Relaxed structures from a DFT study of RuCp2 adsorbed on AlN(0001), with NH2 on three in four of the top Al atoms and NH3 on the rest

They can include metastable forms and reference structures, such as a clean host or a free molecule. Learned potentials proposed many of the starting structures, and made any amorphous part.

A slab (Al48C10H46N60Ru), relaxed in r2SCAN+rVV10 with the first 57 atoms held:
165
Lattice="10.7517 0 0 -5.3759 9.3113 0 0 0 33" pbc="T T F"
H 1.787 0.009 5
H -0.886 1.552 5
H 1.786 3.095 5
H 7.163 3.113 5
H 4.49 4.656 5
H 1.787 6.216 5
H 7.163 6.199 5
H -0.885 7.759 5
H 1.787 9.303 5
N 7.169 0.002 6.022
N 4.48 1.552 6.023
N 9.854 1.552 6.022
N 1.793 3.106 6.022
N 7.169 3.103 6.022
N -0.896 4.656 6.023
N 4.478 4.656 6.022
N -3.583 6.209 6.023
N 1.793 6.206 6.022
N -0.897 7.76 6.023
N 4.48 7.759 6.023
N -3.583 9.31 6.023
Al 3.621 0.063 6.587
Al 0.896 1.552 6.617
Al 6.199 1.552 6.587
Al 3.62 3.041 6.587
Al -1.755 3.167 6.587
Al 0.823 4.656 6.587
Al 6.272 4.656 6.617
Al -1.755 6.144 6.587
Al 3.62 6.271 6.587
Al 0.896 7.76 6.617
Al 6.199 7.759 6.587
Al 3.621 9.248 6.587
N 3.584 0 8.482
N 8.96 0 8.482
N 0.896 1.552 8.482
N 6.272 1.552 8.482
N -1.792 3.104 8.482
N 3.584 3.104 8.482
N 0.896 4.656 8.482
N 6.272 4.656 8.482
N -1.792 6.207 8.482
N 3.584 6.207 8.482
N -4.48 7.759 8.482
N 0.896 7.759 8.482
Al 1.792 0 9.07
Al 7.168 0 9.07
Al -0.896 1.552 9.07
Al 4.48 1.552 9.07
Al 1.792 3.104 9.07
Al 7.168 3.104 9.07
Al -0.896 4.656 9.07
Al 4.48 4.656 9.07
Al -3.584 6.207 9.07
Al 1.792 6.207 9.07
Al -0.896 7.759 9.07
Al 4.48 7.759 9.07
N 1.79 0.005 10.947
N -0.89 1.552 10.947
N 7.165 3.11 10.947
N 7.164 6.204 10.948
N -0.89 7.757 10.948
N 1.789 9.305 10.947
N 4.478 1.553 10.957
N 1.789 3.103 10.954
N -0.894 4.657 10.958
N 4.482 4.654 10.954
N 1.792 6.21 10.955
N 4.48 7.757 10.957
Al 8.957 0.004 11.554
Al 0.898 1.553 11.582
Al 6.278 1.552 11.553
Al 3.579 3.107 11.569
Al 8.957 3.1 11.556
Al 0.901 4.658 11.573
Al 6.27 4.657 11.584
Al -1.797 6.212 11.561
Al 3.583 6.202 11.571
Al -4.473 7.762 11.56
Al 0.896 7.757 11.584
Al -1.793 9.304 11.558
N 8.957 0.006 13.43
N 6.281 1.551 13.428
N 8.955 3.1 13.432
N -1.803 6.212 13.44
N -4.471 7.768 13.439
N -1.791 9.3 13.435
N 0.899 1.553 13.461
N 3.577 3.1 13.457
N 0.897 4.663 13.463
N 6.269 4.657 13.464
N 3.591 6.204 13.46
N 0.897 7.756 13.464
Al 4.489 1.542 13.966
Al -0.909 4.655 13.979
Al 4.484 7.772 13.976
Al 1.799 0.008 14.073
Al 7.169 0.003 14.07
Al 9.853 1.551 14.065
Al 1.782 3.104 14.092
Al 7.169 3.101 14.071
Al 4.483 4.645 14.089
Al 1.801 6.216 14.092
Al 7.157 6.211 14.075
Al -0.893 7.751 14.075
N 7.107 0.009 15.929
N 1.878 0.078 15.937
N -0.866 1.504 15.926
N 4.522 1.461 15.897
N 1.652 3.151 15.936
N 7.195 3.157 15.931
N 4.498 4.506 15.938
N -1.01 4.67 15.915
N 7.046 6.245 15.937
N 1.885 6.317 15.94
N -0.869 7.652 15.937
N 4.535 7.848 15.913
H 5.367 0.933 16.189
H 3.66 0.983 16.207
H -0.06 2.069 16.201
H 6.311 3.571 16.232
H -1.897 4.209 16.195
H -0.985 5.654 16.233
H 5.376 7.334 16.229
H 1.817 8.352 16.237
H 4.577 8.846 16.193
H 1.091 0.584 16.332
H 4.571 2.409 16.276
H -0.225 4.147 16.304
H 7.004 5.312 16.333
H 3.683 7.428 16.291
H -0.057 8.118 16.33
H 7.883 0.473 16.386
H 9.102 1.967 16.371
H 7.2 2.255 16.393
H 1.74 4.046 16.393
H 3.638 4.192 16.366
H 2.56 5.758 16.442
H -2.898 6.655 16.393
H -1.646 8.127 16.381
H -3.565 8.476 16.374
H 4.923 5.213 16.523
H 1.044 6.411 16.492
H 2.008 2.439 16.559
H 2.87 0.898 18.279
H -0.291 2.711 18.325
H 1.058 5.067 18.326
H 4.286 3.219 18.357
C 3.181 1.435 19.164
C 3.919 2.659 19.204
C 0.041 3.262 19.192
C 0.761 4.497 19.193
Ru 1.975 2.961 20.153
C 2.922 1.035 20.51
C -0.163 2.874 20.551
C 4.114 3.014 20.574
C 1.001 4.871 20.55
H 2.388 0.147 20.814
H -0.68 1.987 20.884
H 4.642 3.882 20.934
H 1.515 5.76 20.881
C 3.498 2.009 21.381
C 0.43 3.867 21.39
H 3.475 1.988 22.46
H 0.442 3.861 22.469

A slab (Al48C10H46N60Ru), relaxed in r2SCAN+rVV10 with the first 57 atoms held:
165
Lattice="10.7517 0 0 -5.3759 9.3113 0 0 0 33" pbc="T T F"
H 1.787 0.009 5
H -0.886 1.552 5
H 1.786 3.095 5
H 7.163 3.113 5
H 4.49 4.656 5
H 1.787 6.216 5
H 7.163 6.199 5
H -0.885 7.759 5
H 1.787 9.303 5
N 7.169 0.002 6.022
N 4.48 1.552 6.023
N 9.854 1.552 6.022
N 1.793 3.106 6.022
N 7.169 3.103 6.022
N -0.896 4.656 6.023
N 4.478 4.656 6.022
N -3.583 6.209 6.023
N 1.793 6.206 6.022
N -0.897 7.76 6.023
N 4.48 7.759 6.023
N -3.583 9.31 6.023
Al 3.621 0.063 6.587
Al 0.896 1.552 6.617
Al 6.199 1.552 6.587
Al 3.62 3.041 6.587
Al -1.755 3.167 6.587
Al 0.823 4.656 6.587
Al 6.272 4.656 6.617
Al -1.755 6.144 6.587
Al 3.62 6.271 6.587
Al 0.896 7.76 6.617
Al 6.199 7.759 6.587
Al 3.621 9.248 6.587
N 3.584 0 8.482
N 8.96 0 8.482
N 0.896 1.552 8.482
N 6.272 1.552 8.482
N -1.792 3.104 8.482
N 3.584 3.104 8.482
N 0.896 4.656 8.482
N 6.272 4.656 8.482
N -1.792 6.207 8.482
N 3.584 6.207 8.482
N -4.48 7.759 8.482
N 0.896 7.759 8.482
Al 1.792 0 9.07
Al 7.168 0 9.07
Al -0.896 1.552 9.07
Al 4.48 1.552 9.07
Al 1.792 3.104 9.07
Al 7.168 3.104 9.07
Al -0.896 4.656 9.07
Al 4.48 4.656 9.07
Al -3.584 6.207 9.07
Al 1.792 6.207 9.07
Al -0.896 7.759 9.07
Al 4.48 7.759 9.07
N 1.791 0.007 10.945
N 7.163 6.203 10.945
N -0.888 7.757 10.946
N -0.893 1.548 10.951
N 4.481 1.554 10.957
N 1.787 3.103 10.951
N 7.169 3.108 10.952
N -0.894 4.654 10.957
N 4.483 4.652 10.95
N 1.795 6.213 10.951
N 4.478 7.759 10.958
N 1.789 9.31 10.951
Al 8.954 0.003 11.569
Al 0.895 1.553 11.581
Al 6.278 1.555 11.566
Al 3.577 3.107 11.566
Al 8.961 3.097 11.566
Al 0.903 4.662 11.566
Al 6.27 4.655 11.581
Al -1.797 6.211 11.552
Al 3.586 6.199 11.568
Al -4.473 7.763 11.553
Al 0.899 7.759 11.582
Al -1.792 9.305 11.552
N 6.275 1.562 13.45
N -1.803 6.211 13.427
N -4.469 7.769 13.428
N -1.789 9.299 13.427
N 0.895 1.552 13.459
N -1.782 3.095 13.45
N 3.566 3.099 13.451
N 0.902 4.675 13.451
N 6.27 4.657 13.459
N 3.599 6.193 13.453
N 0.899 7.759 13.462
N 3.573 9.308 13.454
Al 4.475 1.544 13.969
Al -0.899 4.663 13.971
Al 4.491 7.758 13.972
Al 1.802 0.005 14.064
Al 7.156 0.005 14.093
Al 9.859 1.539 14.09
Al 1.769 3.107 14.078
Al 7.177 3.113 14.081
Al 4.486 4.632 14.088
Al 1.811 6.225 14.086
Al 7.162 6.215 14.06
Al -0.896 7.75 14.059
N 1.881 0.102 15.925
N 7.008 0.059 15.937
N 9.891 1.389 15.935
N 4.421 1.474 15.901
N 1.58 3.177 15.92
N 7.298 3.215 15.921
N 4.543 4.447 15.931
N -0.933 4.75 15.901
N 7.047 6.22 15.922
N 1.954 6.36 15.926
N -0.851 7.648 15.921
N 4.591 7.754 15.904
H 1.04 0.579 16.246
H 5.209 0.897 16.218
H 3.518 1.029 16.174
H -1.825 4.361 16.229
H 7.084 5.24 16.203
H -0.867 5.752 16.172
H 5.42 7.186 16.178
H -0.025 8.164 16.226
H 4.711 8.727 16.213
H 4.511 2.427 16.265
H 1.817 4.068 16.335
H -0.156 4.199 16.277
H 3.72 7.371 16.278
H 7.17 0.923 16.432
H 9.059 1.091 16.423
H 7.98 2.639 16.392
H 3.695 4.212 16.427
H 2.62 5.777 16.411
H -2.92 6.643 16.405
H -1.618 8.122 16.384
H -3.522 8.521 16.405
H -0.356 2.082 16.473
H 1.921 2.432 16.513
H 6.451 3.277 16.47
H 5.087 5.085 16.496
H 1.147 6.495 16.52
H 1.972 8.584 16.477
H -0.387 6.685 18.206
H 7.316 4.705 18.326
H 1.066 4.398 18.352
H 8.785 2.438 18.494
C -0.041 6.199 19.108
C 7.663 4.237 19.234
C 0.729 4.996 19.185
C 8.437 3.038 19.322
Ru -1.178 4.683 20.185
C -0.28 6.651 20.442
C 0.965 4.707 20.564
C 7.429 4.706 20.562
C 8.68 2.768 20.704
H -0.83 7.537 20.719
H 6.87 5.59 20.831
H 1.518 3.864 20.949
H 9.231 1.928 21.098
C 0.341 5.731 21.341
C 8.056 3.799 21.47
H 0.341 5.798 22.418
H 8.055 3.877 22.546

A slab (Al48C10H46N60Ru), relaxed in r2SCAN+rVV10 with the first 57 atoms held:
165
Lattice="10.7517 0 0 -5.3759 9.3113 0 0 0 33" pbc="T T F"
H 1.787 0.009 5
H -0.886 1.552 5
H 1.786 3.095 5
H 7.163 3.113 5
H 4.49 4.656 5
H 1.787 6.216 5
H 7.163 6.199 5
H -0.885 7.759 5
H 1.787 9.303 5
N 7.169 0.002 6.022
N 4.48 1.552 6.023
N 9.854 1.552 6.022
N 1.793 3.106 6.022
N 7.169 3.103 6.022
N -0.896 4.656 6.023
N 4.478 4.656 6.022
N -3.583 6.209 6.023
N 1.793 6.206 6.022
N -0.897 7.76 6.023
N 4.48 7.759 6.023
N -3.583 9.31 6.023
Al 3.621 0.063 6.587
Al 0.896 1.552 6.617
Al 6.199 1.552 6.587
Al 3.62 3.041 6.587
Al -1.755 3.167 6.587
Al 0.823 4.656 6.587
Al 6.272 4.656 6.617
Al -1.755 6.144 6.587
Al 3.62 6.271 6.587
Al 0.896 7.76 6.617
Al 6.199 7.759 6.587
Al 3.621 9.248 6.587
N 3.584 0 8.482
N 8.96 0 8.482
N 0.896 1.552 8.482
N 6.272 1.552 8.482
N -1.792 3.104 8.482
N 3.584 3.104 8.482
N 0.896 4.656 8.482
N 6.272 4.656 8.482
N -1.792 6.207 8.482
N 3.584 6.207 8.482
N -4.48 7.759 8.482
N 0.896 7.759 8.482
Al 1.792 0 9.07
Al 7.168 0 9.07
Al -0.896 1.552 9.07
Al 4.48 1.552 9.07
Al 1.792 3.104 9.07
Al 7.168 3.104 9.07
Al -0.896 4.656 9.07
Al 4.48 4.656 9.07
Al -3.584 6.207 9.07
Al 1.792 6.207 9.07
Al -0.896 7.759 9.07
Al 4.48 7.759 9.07
N 1.791 0.008 10.945
N 7.162 6.203 10.945
N -0.889 7.757 10.945
N 7.164 -0.001 10.951
N -0.892 1.549 10.952
N 4.481 1.554 10.958
N 1.787 3.103 10.951
N 7.169 3.108 10.952
N -0.894 4.654 10.957
N 4.483 4.651 10.951
N 1.794 6.212 10.951
N 4.478 7.759 10.958
Al -1.797 6.211 11.55
Al 8.953 0.004 11.567
Al 0.895 1.554 11.583
Al 6.278 1.556 11.568
Al 3.576 3.107 11.568
Al 8.96 3.097 11.568
Al 0.903 4.661 11.567
Al 6.271 4.654 11.583
Al 3.586 6.198 11.567
Al -4.474 7.763 11.551
Al 0.899 7.76 11.581
Al -1.792 9.305 11.552
N -1.804 6.211 13.423
N -4.47 7.77 13.425
N -1.789 9.299 13.427
N 0.896 1.554 13.462
N 6.275 1.564 13.453
N -1.783 3.096 13.453
N 3.564 3.099 13.454
N 0.902 4.675 13.452
N 6.271 4.655 13.462
N 3.598 6.192 13.451
N 0.9 7.759 13.46
N 3.572 9.309 13.451
Al 4.474 1.544 13.971
Al -0.899 4.665 13.969
Al 4.489 7.759 13.966
Al 1.802 0.004 14.062
Al 7.155 0.005 14.091
Al 9.859 1.538 14.091
Al 1.768 3.111 14.086
Al 7.178 3.114 14.091
Al 4.487 4.632 14.088
Al 1.811 6.225 14.085
Al 7.162 6.216 14.056
Al -0.896 7.748 14.055
N 7.004 0.047 15.936
N 1.871 0.097 15.925
N 9.886 1.377 15.934
N 4.417 1.463 15.902
N 1.574 3.161 15.929
N 7.3 3.216 15.938
N 4.528 4.436 15.929
N -0.945 4.746 15.901
N 7.025 6.222 15.912
N 1.953 6.359 15.928
N -0.839 7.627 15.911
N 4.582 7.743 15.896
H 5.419 7.17 16.148
H 1.015 0.555 16.238
H 5.201 0.879 16.221
H 3.512 1.02 16.168
H -1.845 4.354 16.204
H 7.042 5.25 16.216
H -0.873 5.75 16.174
H -0.033 8.166 16.225
H 4.699 8.711 16.217
H 4.509 2.411 16.277
H -0.171 4.186 16.271
H 3.711 7.347 16.264
H 7.165 0.904 16.444
H 9.052 1.081 16.419
H 7.959 2.62 16.415
H 1.784 4.027 16.404
H 3.675 4.168 16.4
H 2.595 5.739 16.402
H -2.981 6.656 16.444
H -1.622 8.038 16.406
H -3.524 8.513 16.401
H -0.367 2.072 16.475
H 1.876 2.387 16.505
H 6.444 3.294 16.473
H 5.047 5.069 16.523
H 1.124 6.477 16.496
H 1.967 8.565 16.464
H 5.85 6.682 18.334
H -2.345 9.299 18.3
H 7.8 4.829 18.382
H -0.38 7.457 18.479
C 7.34 5.286 19.245
C 6.296 6.262 19.222
C -1.934 8.89 19.212
C -0.891 7.917 19.311
Ru -2.708 7.111 20.214
C -2.342 9.233 20.537
C 7.65 5.005 20.611
C 5.961 6.583 20.573
C -0.656 7.661 20.696
H 2.267 0.635 20.799
H 5.207 7.287 20.889
H -2.36 4.305 20.962
H 0.074 6.976 21.1
C 6.798 5.807 21.431
C -1.553 8.475 21.455
H 6.787 5.82 22.51
H -1.619 8.512 22.531

A slab (Al48C10H46N60Ru), relaxed in r2SCAN+rVV10 with the first 57 atoms held:
165
Lattice="10.7517 0 0 -5.3759 9.3113 0 0 0 33" pbc="T T F"
H 1.787 0.009 5
H -0.886 1.552 5
H 1.786 3.095 5
H 7.163 3.113 5
H 4.49 4.656 5
H 1.787 6.216 5
H 7.163 6.199 5
H -0.885 7.759 5
H 1.787 9.303 5
N 7.169 0.002 6.022
N 4.48 1.552 6.023
N 9.854 1.552 6.022
N 1.793 3.106 6.022
N 7.169 3.103 6.022
N -0.896 4.656 6.023
N 4.478 4.656 6.022
N -3.583 6.209 6.023
N 1.793 6.206 6.022
N -0.897 7.76 6.023
N 4.48 7.759 6.023
N -3.583 9.31 6.023
Al 3.621 0.063 6.587
Al 0.896 1.552 6.617
Al 6.199 1.552 6.587
Al 3.62 3.041 6.587
Al -1.755 3.167 6.587
Al 0.823 4.656 6.587
Al 6.272 4.656 6.617
Al -1.755 6.144 6.587
Al 3.62 6.271 6.587
Al 0.896 7.76 6.617
Al 6.199 7.759 6.587
Al 3.621 9.248 6.587
N 3.584 0 8.482
N 8.96 0 8.482
N 0.896 1.552 8.482
N 6.272 1.552 8.482
N -1.792 3.104 8.482
N 3.584 3.104 8.482
N 0.896 4.656 8.482
N 6.272 4.656 8.482
N -1.792 6.207 8.482
N 3.584 6.207 8.482
N -4.48 7.759 8.482
N 0.896 7.759 8.482
Al 1.792 0 9.07
Al 7.168 0 9.07
Al -0.896 1.552 9.07
Al 4.48 1.552 9.07
Al 1.792 3.104 9.07
Al 7.168 3.104 9.07
Al -0.896 4.656 9.07
Al 4.48 4.656 9.07
Al -3.584 6.207 9.07
Al 1.792 6.207 9.07
Al -0.896 7.759 9.07
Al 4.48 7.759 9.07
N 1.79 0.005 10.947
N -0.89 1.553 10.947
N 7.165 3.11 10.947
N 7.163 6.204 10.948
N -0.891 7.757 10.948
N 1.789 9.306 10.947
N 4.478 1.553 10.956
N 1.789 3.103 10.954
N -0.894 4.657 10.957
N 4.482 4.654 10.955
N 1.793 6.21 10.954
N 4.48 7.757 10.957
Al 8.958 0.005 11.555
Al 0.897 1.554 11.582
Al 6.278 1.553 11.553
Al 3.579 3.107 11.571
Al 8.957 3.1 11.556
Al 0.901 4.658 11.572
Al 6.27 4.657 11.585
Al -1.798 6.212 11.56
Al 3.583 6.202 11.573
Al -4.474 7.761 11.559
Al 0.896 7.757 11.582
Al -1.794 9.304 11.556
N 8.959 0.007 13.43
N 6.279 1.552 13.428
N 8.955 3.099 13.433
N -1.803 6.211 13.439
N -4.472 7.766 13.438
N -1.791 9.3 13.434
N 0.899 1.555 13.462
N 3.577 3.1 13.459
N 0.895 4.664 13.461
N 6.268 4.657 13.466
N 3.589 6.204 13.463
N 0.896 7.755 13.463
Al 4.488 1.54 13.969
Al -0.909 4.654 13.978
Al 4.484 7.771 13.978
Al 1.799 0.008 14.069
Al 7.17 0.004 14.063
Al 9.854 1.553 14.07
Al 1.781 3.107 14.092
Al 7.169 3.101 14.072
Al 4.482 4.644 14.094
Al 1.798 6.216 14.096
Al 7.157 6.21 14.075
Al -0.894 7.751 14.071
N 7.122 -0.001 15.922
N 1.871 0.087 15.93
N -0.864 1.501 15.931
N 4.527 1.463 15.902
N 1.651 3.159 15.936
N 7.2 3.155 15.932
N 4.51 4.507 15.943
N -1.004 4.667 15.916
N 7.055 6.247 15.937
N 1.893 6.311 15.944
N -0.875 7.658 15.933
N 4.543 7.845 15.916
H 5.368 0.935 16.2
H 3.664 0.995 16.226
H -0.066 2.064 16.23
H 6.316 3.567 16.234
H -1.891 4.201 16.193
H -0.985 5.652 16.229
H 5.388 7.334 16.227
H 1.837 8.333 16.205
H 4.584 8.844 16.195
H 1.063 0.572 16.307
H 4.582 2.416 16.267
H -0.216 4.145 16.303
H 7.026 5.315 16.336
H 3.698 7.424 16.305
H -0.043 8.088 16.324
H 7.917 0.45 16.361
H 9.101 1.947 16.39
H 7.208 2.252 16.391
H 1.762 4.052 16.394
H 3.666 4.188 16.398
H 2.6 5.766 16.415
H -2.887 6.668 16.379
H -1.628 8.173 16.377
H -3.544 8.491 16.383
H 2.024 2.435 16.534
H 4.957 5.203 16.525
H 1.075 6.368 16.534
H 2.466 1.055 18.218
H 4.588 2.744 18.441
H 1.184 8.986 18.354
H -0.929 7.334 18.586
C 2.884 1.448 19.134
C 4.007 2.327 19.25
C 0.727 8.671 19.282
C -0.401 7.801 19.404
Ru 4.468 0.442 20.239
C 2.42 1.154 20.453
C 4.235 2.572 20.639
C 1.126 9.061 20.597
H 1.583 0.52 20.701
H 7.326 0.402 20.841
C -0.698 7.656 20.794
H 5.01 3.199 21.051
H -1.493 7.059 21.213
C 3.255 1.847 21.382
C 0.246 8.434 21.531
H 3.159 1.829 22.456
H 0.289 8.528 22.605
